Relaxed crystal structures

LiAlMo2O8 (C2), relaxed in r2SCAN:
{"group": "C2", "cell": {"a": 8.193, "b": 8.255, "c": 8.166, "beta": 90.13}, "sites": [["Li", "2a", 0, 0, 0], ["Al", "2b", 0, 0.5359, 0.5], ["Mo", "4c", 0.2322, 0.2678, 0.7474], ["O", "4c", 0.0949, 0.1343, 0.8309], ["O", "4c", 0.125, 0.4139, 0.6215], ["O", "4c", 0.1212, 0.6584, 0.376], ["O", "4c", 0.1685, 0.8659, 0.0962]]}

LiAlW2O8 (P-4m2), relaxed in r2SCAN:
{"group": "P-4m2", "cell": {"a": 6.011, "c": 4.185}, "sites": [["Al", "1a", 0, 0, 0], ["Li", "1b", 0.5, 0.5, 0], ["W", "2g", 0, 0.5, 0.4656], ["O", "4j", 0.2422, 0, 0.7637], ["O", "4k", 0.2295, 0.5, 0.7185]]}

CsAlMo2O8 (P-4), relaxed in r2SCAN:
{"group": "P-4", "cell": {"a": 5.351, "c": 10.066}, "sites": [["Al", "1a", 0, 0, 0], ["Cs", "1b", 0, 0, 0.5], ["Mo", "2g", 0, 0.5, 0.2005], ["O", "4h", 0.2426, 0.1178, 0.9012], ["O", "4h", 0.2286, 0.3853, 0.303]]}

KAlMo2O8 (P-4), relaxed in r2SCAN:
{"group": "P-4", "cell": {"a": 5.094, "c": 9.675}, "sites": [["Al", "1a", 0, 0, 0], ["K", "1b", 0, 0, 0.5], ["Mo", "2g", 0, 0.5, 0.2117], ["O", "4h", 0.2438, 0.1442, 0.8966], ["O", "4h", 0.2267, 0.3538, 0.3178]]}

AlVO4 (F-43m), relaxed in PBE0:
{"group": "F-43m", "cell": {"a": 7.923}, "sites": [["Al", "4a", 0, 0, 0], ["V", "4c", 0.25, 0.25, 0.25], ["O", "16e", 0.1272, 0.1272, 0.1272]]}

AlVO4 (Cc), relaxed in r2SCAN:
{"group": "Cc", "cell": {"a": 5.557, "b": 9.684, "c": 9.099, "beta": 89.96}, "sites": [["Al", "4a", 0, 0.3347, 0], ["V", "4a", -0.0001, 0.3331, 0.3753], ["O", "4a", 0.0395, 0.3359, 0.1903], ["O", "4a", 0.9569, 0.5034, 0.9376], ["O", "4a", 0.7479, 0.2353, 0.9562], ["O", "4a", 0.2552, 0.2645, 0.9165]]}

ScAlTa2O8 (Cm), relaxed in r2SCAN:
{"group": "Cm", "cell": {"a": 12.502, "b": 3.845, "c": 6.646, "beta": 107.14}, "sites": [["Ta", "2a", 0.105, 0, 0.745], ["Ta", "2a", 0.8967, 0, 0.2944], ["Al", "2a", 0.1961, 0, 0.3183], ["Sc", "2a", 0.7993, 0, 0.7012], ["O", "2a", 0.1422, 0, 0.0311], ["O", "2a", 0.8661, 0, 1.0114], ["O", "2a", 0.247, 0, 0.642], ["O", "2a", 0.7364, 0, 0.3534], ["O", "2a", 0.0565, 0, 0.3729], ["O", "2a", 0.9477, 0, 0.6428], ["O", "2a", 0.3582, 0, 0.3185], ["O", "2a", 0.6293, 0, 0.7222]]}

Al2VO4(PO4) (C2), relaxed in PBE0:
{"group": "C2", "cell": {"a": 7.524, "b": 7.552, "c": 7.474, "beta": 89.99}, "sites": [["V", "2a", 0, 0, 0], ["P", "2b", 0, 0.5638, 0.5], ["Al", "4c", 0.2183, 0.283, 0.7398], ["O", "4c", 0.0736, 0.126, 0.8292], ["O", "4c", 0.0955, 0.448, 0.6361], ["O", "4c", 0.1351, 0.6818, 0.4068], ["O", "4c", 0.1662, 0.8723, 0.079]]}
